Relaxed crystal structures

CuCdIn (Fmmm), relaxed in r2SCAN:
{"group": "Fmmm", "cell": {"a": 5.07, "b": 9.245, "c": 9.635}, "sites": [["Cu", "8f", 0.25, 0.25, 0.25], ["Cd", "8h", 0, 0.1654, 0], ["In", "8i", 0, 0, 0.3423]]}

Rb3Au3In (C2/m), relaxed in r2SCAN:
{"group": "C2/m", "cell": {"a": 12.374, "b": 4.947, "c": 16.238, "beta": 110.42}, "sites": [["Rb", "4i", 0.0265, 0, 0.2669], ["Rb", "4i", 0.1766, 0, 0.5752], ["Rb", "4i", 0.3558, 0, 0.8657], ["Au", "4i", 0.0949, 0, 0.9702], ["Au", "4i", 0.3318, 0, 0.256], ["Au", "4i", 0.4804, 0, 0.5816], ["In", "4i", 0.3293, 0, 0.0804]]}

Y2Cd3In3 (Pmmm), relaxed in r2SCAN:
{"group": "Pmmm", "cell": {"a": 4.51, "b": 4.566, "c": 9.266}, "sites": [["Y", "2q", 0, 0, 0.2522], ["Cd", "1b", 0.5, 0, 0], ["Cd", "1e", 0, 0.5, 0], ["Cd", "1g", 0, 0.5, 0.5], ["In", "1d", 0.5, 0, 0.5], ["In", "2t", 0.5, 0.5, 0.2434]]}

Y2Cd3In3 (Pmmm), relaxed in PBEsol:
{"group": "Pmmm", "cell": {"a": 4.463, "b": 4.524, "c": 9.125}, "sites": [["Y", "2q", 0, 0, 0.2521], ["Cd", "1b", 0.5, 0, 0], ["Cd", "1e", 0, 0.5, 0], ["Cd", "1g", 0, 0.5, 0.5], ["In", "1d", 0.5, 0, 0.5], ["In", "2t", 0.5, 0.5, 0.2429]]}
